Relaxed structures from a DFT study of SiI3CH2CHCH2 adsorbed on Si-terminated PtSi(011) (axes b < a < c)

They can include metastable forms and reference structures, such as a clean host or a free molecule. Learned potentials proposed many of the starting structures, and made any amorphous part.

A slab (C3H5I3Pt48Si49), relaxed in rev-vdW-DF2 with the first 48 atoms held:
108
Lattice="13.2958 0 0 -5.9615 11.8844 0 0 0 27.5" pbc="T T F"
Si 6.135 1.099 6
Si 12.101 1.52 6
Si 1.321 4.07 6
Si 7.286 4.491 6
Si -3.494 7.041 6
Si 2.472 7.462 6
Si 4.988 10.012 6
Si -2.342 10.433 6
Pt 3.877 0.831 6.859
Pt 8.06 2.352 6.859
Pt -0.938 3.802 6.859
Pt 3.245 5.323 6.859
Pt 7.544 6.773 6.859
Pt -1.569 8.294 6.859
Pt 2.729 9.744 6.859
Pt 6.912 11.265 6.859
Pt 10.164 0.376 7.21
Pt 1.167 1.826 7.21
Pt 5.35 3.347 7.21
Pt 9.648 4.797 7.21
Pt 0.535 6.318 7.21
Pt 4.834 7.768 7.21
Pt -4.279 9.289 7.21
Pt 0.019 10.739 7.21
Si 7.906 0.108 8.069
Si 10.422 2.658 8.069
Si 3.091 3.079 8.069
Si 5.607 5.629 8.069
Si -1.723 6.051 8.069
Si 0.793 8.601 8.069
Si 6.758 9.022 8.069
Si -4.021 11.572 8.069
Si 4.608 0.151 9.099
Si 7.124 2.701 9.099
Si -0.206 3.122 9.099
Si 2.31 5.672 9.099
Si 8.275 6.093 9.099
Si -2.505 8.643 9.099
Si 3.461 9.065 9.099
Si 5.977 11.615 9.099
Pt 0.567 0.984 9.958
Pt 4.866 2.433 9.958
Pt 9.049 3.955 9.958
Pt 0.051 5.405 9.958
Pt 4.234 6.926 9.958
Pt 8.533 8.376 9.958
Pt -0.58 9.897 9.958
Pt 3.719 11.347 9.958
Pt 5.792 9.422 10.234
Pt 6.955 0.473 10.269
Pt 11.178 1.964 10.266
Pt 2.142 3.446 10.277
Pt 6.342 4.918 10.271
Pt -2.667 6.408 10.26
Pt 1.546 7.906 10.256
Pt -3.272 10.869 10.294
Si 6.53 7.254 10.978
Si 2.846 1.296 11.115
Si 8.954 1.625 11.133
Si -1.955 4.261 11.124
Si -0.688 7.581 11.126
Si 1.69 10.21 11.12
Si 7.798 10.557 11.139
Si 4.104 4.624 11.156
Si -0.4 1.217 12.306
Si 5.548 1.623 12.283
Si 8.075 4.118 12.262
Si 0.756 4.617 12.3
Si 3.209 7.173 12.294
Si 9.215 7.571 12.28
Si -1.616 10.117 12.305
Si 4.38 10.576 12.274
Pt 5.217 8.367 12.878
Pt 10.045 5.373 13.024
Pt 7.275 6.291 12.973
Pt 0.903 6.93 13.044
Pt 0.382 11.331 13.048
Pt 10.559 0.97 13.057
Pt 1.579 2.453 13.06
Pt 5.717 3.92 13.13
Pt 3.547 0.378 13.206
Pt 7.849 1.88 13.228
Pt -1.208 3.38 13.205
Pt -1.798 7.839 13.217
Pt 2.421 9.348 13.201
Pt -3.96 9.81 13.179
Pt 6.708 10.814 13.23
Pt 3.107 4.95 13.33
Si 3.831 2.675 14.04
Si 5.161 6.244 14.134
Si 7.311 8.543 14.125
Si 1.282 0.162 14.216
Si 9.806 3.133 14.174
Si -1.005 5.672 14.167
Si 0.141 9.089 14.186
Si 2.676 11.617 14.186
C 5.631 6.897 15.921
C 6.947 7.759 15.863
H 7.815 7.125 16.108
H 4.808 7.558 16.242
I 2.185 5.683 16.431
H 6.466 4.957 16.488
H 6.892 8.553 16.627
C 5.814 5.739 16.922
I 4.386 2.41 17.074
Si 4.245 4.871 17.543
H 6.309 6.095 17.843
I 4.032 5.144 19.979

A slab (C3H5I3Pt48Si49), relaxed in rev-vdW-DF2 with the first 48 atoms held:
108
Lattice="13.2958 0 0 -5.9615 11.8844 0 0 0 27.5" pbc="T T F"
Si 6.135 1.099 6
Si 12.101 1.52 6
Si 1.321 4.07 6
Si 7.286 4.491 6
Si -3.494 7.041 6
Si 2.472 7.462 6
Si 4.988 10.012 6
Si -2.342 10.433 6
Pt 3.877 0.831 6.859
Pt 8.06 2.352 6.859
Pt -0.938 3.802 6.859
Pt 3.245 5.323 6.859
Pt 7.544 6.773 6.859
Pt -1.569 8.294 6.859
Pt 2.729 9.744 6.859
Pt 6.912 11.265 6.859
Pt 10.164 0.376 7.21
Pt 1.167 1.826 7.21
Pt 5.35 3.347 7.21
Pt 9.648 4.797 7.21
Pt 0.535 6.318 7.21
Pt 4.834 7.768 7.21
Pt -4.279 9.289 7.21
Pt 0.019 10.739 7.21
Si 7.906 0.108 8.069
Si 10.422 2.658 8.069
Si 3.091 3.079 8.069
Si 5.607 5.629 8.069
Si -1.723 6.051 8.069
Si 0.793 8.601 8.069
Si 6.758 9.022 8.069
Si -4.021 11.572 8.069
Si 4.608 0.151 9.099
Si 7.124 2.701 9.099
Si -0.206 3.122 9.099
Si 2.31 5.672 9.099
Si 8.275 6.093 9.099
Si -2.505 8.643 9.099
Si 3.461 9.065 9.099
Si 5.977 11.615 9.099
Pt 0.567 0.984 9.958
Pt 4.866 2.433 9.958
Pt 9.049 3.955 9.958
Pt 0.051 5.405 9.958
Pt 4.234 6.926 9.958
Pt 8.533 8.376 9.958
Pt -0.58 9.897 9.958
Pt 3.719 11.347 9.958
Pt 11.211 1.979 10.23
Pt 6.943 0.447 10.271
Pt 2.132 3.442 10.265
Pt 6.351 4.945 10.258
Pt -2.687 6.406 10.293
Pt 1.549 7.918 10.276
Pt 5.8 9.383 10.251
Pt -3.264 10.884 10.27
Si 8.938 1.663 10.982
Si 2.83 1.303 11.128
Si -1.971 4.277 11.14
Si 4.112 4.623 11.117
Si 6.512 7.24 11.123
Si -0.686 7.583 11.126
Si 7.798 10.549 11.104
Si 1.696 10.198 11.191
Si -0.423 1.226 12.267
Si 5.461 1.622 12.261
Si 8.03 4.194 12.284
Si 0.7 4.645 12.301
Si 3.204 7.21 12.304
Si 9.207 7.533 12.299
Si -1.586 10.127 12.293
Si 4.383 10.534 12.304
Pt 10.521 0.988 12.855
Pt 7.759 1.89 12.993
Pt 5.69 3.951 13.016
Pt 5.215 8.366 13.034
Pt -3.908 9.874 13.034
Pt 1.519 2.439 13.053
Pt 0.906 6.973 13.062
Pt 0.368 11.318 13.146
Pt 3.551 0.423 13.216
Pt -1.242 3.412 13.228
Pt 2.993 4.889 13.197
Pt 9.978 5.302 13.186
Pt 7.243 6.357 13.214
Pt -1.826 7.794 13.2
Pt 6.689 10.808 13.177
Pt 2.447 9.447 13.357
Si 9.761 2.931 14.13
Si 7.492 8.658 14.142
Si 1.279 0.157 14.176
Si 3.788 2.732 14.16
Si -0.987 5.679 14.197
Si 4.952 6.092 14.152
Si 0.057 9.087 14.177
Si 2.686 11.86 14.167
H 5.246 11.714 15.538
C 9.196 0.669 15.93
C 9.251 2.238 15.872
H 8.259 2.657 16.104
C 10.542 0.067 16.389
I 2.92 8.754 16.467
H 8.394 0.403 16.644
H 9.949 2.61 16.641
H 11.105 0.788 17.012
Si 4.479 10.42 17.464
I 6.724 9.417 17.64
I 3.61 11.024 19.687

A slab (C3H5I3Pt48Si49), relaxed in rev-vdW-DF2 with the first 48 atoms held:
108
Lattice="13.2958 0 0 -5.9615 11.8844 0 0 0 27.5" pbc="T T F"
Si 6.135 1.099 6
Si 12.101 1.52 6
Si 1.321 4.07 6
Si 7.286 4.491 6
Si -3.494 7.041 6
Si 2.472 7.462 6
Si 4.988 10.012 6
Si -2.342 10.433 6
Pt 3.877 0.831 6.859
Pt 8.06 2.352 6.859
Pt -0.938 3.802 6.859
Pt 3.245 5.323 6.859
Pt 7.544 6.773 6.859
Pt -1.569 8.294 6.859
Pt 2.729 9.744 6.859
Pt 6.912 11.265 6.859
Pt 10.164 0.376 7.21
Pt 1.167 1.826 7.21
Pt 5.35 3.347 7.21
Pt 9.648 4.797 7.21
Pt 0.535 6.318 7.21
Pt 4.834 7.768 7.21
Pt -4.279 9.289 7.21
Pt 0.019 10.739 7.21
Si 7.906 0.108 8.069
Si 10.422 2.658 8.069
Si 3.091 3.079 8.069
Si 5.607 5.629 8.069
Si -1.723 6.051 8.069
Si 0.793 8.601 8.069
Si 6.758 9.022 8.069
Si -4.021 11.572 8.069
Si 4.608 0.151 9.099
Si 7.124 2.701 9.099
Si -0.206 3.122 9.099
Si 2.31 5.672 9.099
Si 8.275 6.093 9.099
Si -2.505 8.643 9.099
Si 3.461 9.065 9.099
Si 5.977 11.615 9.099
Pt 0.567 0.984 9.958
Pt 4.866 2.433 9.958
Pt 9.049 3.955 9.958
Pt 0.051 5.405 9.958
Pt 4.234 6.926 9.958
Pt 8.533 8.376 9.958
Pt -0.58 9.897 9.958
Pt 3.719 11.347 9.958
Pt 5.792 9.422 10.234
Pt 6.955 0.472 10.269
Pt 11.178 1.964 10.267
Pt 2.141 3.446 10.279
Pt 6.343 4.918 10.27
Pt -2.667 6.408 10.26
Pt 1.545 7.906 10.257
Pt -3.272 10.868 10.294
Si 6.53 7.254 10.979
Si 2.845 1.295 11.114
Si 8.954 1.625 11.133
Si -1.955 4.262 11.125
Si 4.105 4.626 11.149
Si -0.688 7.58 11.127
Si 1.689 10.21 11.121
Si 7.797 10.557 11.139
Si -0.401 1.216 12.305
Si 5.55 1.622 12.283
Si 8.075 4.118 12.262
Si 0.754 4.617 12.3
Si 3.207 7.172 12.295
Si 9.214 7.57 12.282
Si -1.617 10.118 12.305
Si 4.378 10.577 12.274
Pt 5.214 8.367 12.877
Pt 10.045 5.373 13.025
Pt 7.273 6.291 12.976
Pt 0.902 6.929 13.048
Pt 0.38 11.331 13.05
Pt 10.559 0.97 13.057
Pt 1.574 2.45 13.067
Pt 5.715 3.921 13.123
Pt 3.546 0.381 13.207
Pt 7.849 1.88 13.228
Pt -1.208 3.38 13.206
Pt -1.798 7.838 13.217
Pt 2.42 9.348 13.202
Pt -3.961 9.809 13.179
Pt 6.706 10.812 13.229
Pt 3.1 4.948 13.318
Si 3.827 2.684 14.028
Si 5.155 6.241 14.132
Si 7.306 8.542 14.126
Si 1.279 0.16 14.215
Si 9.806 3.133 14.174
Si -1.005 5.672 14.172
Si 0.139 9.088 14.186
Si 2.676 11.617 14.186
C 5.619 6.896 15.919
C 6.934 7.761 15.864
H 7.802 7.13 16.115
H 4.793 7.556 16.235
H 6.479 4.976 16.511
I 2.165 5.685 16.494
H 6.874 8.557 16.628
C 5.804 5.746 16.929
I 4.389 2.395 16.966
Si 4.245 4.85 17.534
H 6.276 6.118 17.856
I 4.087 4.984 19.985

A slab (C3H5I3Pt48Si49), relaxed in rev-vdW-DF2 with the first 48 atoms held:
108
Lattice="13.2958 0 0 -5.9615 11.8844 0 0 0 27.5" pbc="T T F"
Si 6.135 1.099 6
Si 12.101 1.52 6
Si 1.321 4.07 6
Si 7.286 4.491 6
Si -3.494 7.041 6
Si 2.472 7.462 6
Si 4.988 10.012 6
Si -2.342 10.433 6
Pt 3.877 0.831 6.859
Pt 8.06 2.352 6.859
Pt -0.938 3.802 6.859
Pt 3.245 5.323 6.859
Pt 7.544 6.773 6.859
Pt -1.569 8.294 6.859
Pt 2.729 9.744 6.859
Pt 6.912 11.265 6.859
Pt 10.164 0.376 7.21
Pt 1.167 1.826 7.21
Pt 5.35 3.347 7.21
Pt 9.648 4.797 7.21
Pt 0.535 6.318 7.21
Pt 4.834 7.768 7.21
Pt -4.279 9.289 7.21
Pt 0.019 10.739 7.21
Si 7.906 0.108 8.069
Si 10.422 2.658 8.069
Si 3.091 3.079 8.069
Si 5.607 5.629 8.069
Si -1.723 6.051 8.069
Si 0.793 8.601 8.069
Si 6.758 9.022 8.069
Si -4.021 11.572 8.069
Si 4.608 0.151 9.099
Si 7.124 2.701 9.099
Si -0.206 3.122 9.099
Si 2.31 5.672 9.099
Si 8.275 6.093 9.099
Si -2.505 8.643 9.099
Si 3.461 9.065 9.099
Si 5.977 11.615 9.099
Pt 0.567 0.984 9.958
Pt 4.866 2.433 9.958
Pt 9.049 3.955 9.958
Pt 0.051 5.405 9.958
Pt 4.234 6.926 9.958
Pt 8.533 8.376 9.958
Pt -0.58 9.897 9.958
Pt 3.719 11.347 9.958
Pt 11.209 1.979 10.221
Pt 6.937 0.454 10.262
Pt 2.135 3.441 10.261
Pt 6.355 4.944 10.259
Pt -2.687 6.404 10.298
Pt 1.547 7.919 10.278
Pt 5.799 9.378 10.263
Pt -3.264 10.882 10.267
Si 8.933 1.666 10.98
Si 2.837 1.298 11.123
Si -1.971 4.272 11.144
Si 4.118 4.62 11.112
Si 6.512 7.239 11.133
Si -0.686 7.578 11.132
Si 7.801 10.543 11.104
Si 1.687 10.208 11.167
Si -0.426 1.215 12.264
Si 5.468 1.616 12.266
Si 8.034 4.187 12.295
Si 0.7 4.63 12.296
Si 3.222 7.194 12.304
Si 9.217 7.525 12.313
Si -1.57 10.11 12.307
Si 4.379 10.514 12.304
Pt 10.515 0.971 12.825
Pt 7.769 1.88 13.005
Pt 1.526 2.429 13.034
Pt 5.693 3.942 13.018
Pt -3.898 9.864 13.029
Pt 0.92 6.945 13.064
Pt 5.21 8.354 13.08
Pt 0.381 11.309 13.132
Pt 3.559 0.411 13.211
Pt -1.246 3.395 13.226
Pt 3 4.873 13.191
Pt 9.981 5.294 13.2
Pt 7.243 6.354 13.217
Pt -1.803 7.79 13.217
Pt 6.691 10.792 13.173
Pt 2.445 9.403 13.304
Si 9.768 2.895 14.142
Si 1.287 0.14 14.151
Si 3.787 2.717 14.163
Si -0.982 5.669 14.194
Si 4.949 6.082 14.161
Si 7.502 8.653 14.173
Si 0.13 9.067 14.188
Si 2.684 11.81 14.152
H 5.306 11.787 15.339
C 9.263 0.591 15.906
C 9.312 2.156 15.881
H 8.319 2.555 16.145
C 4.624 11.759 16.215
H 4.432 10.686 16.399
H 10.018 2.533 16.64
H 8.512 0.292 16.658
I -0.28 2.428 16.97
Si 11.738 0.401 17.606
I 7.408 10.432 17.802
I 10.538 0.774 19.718
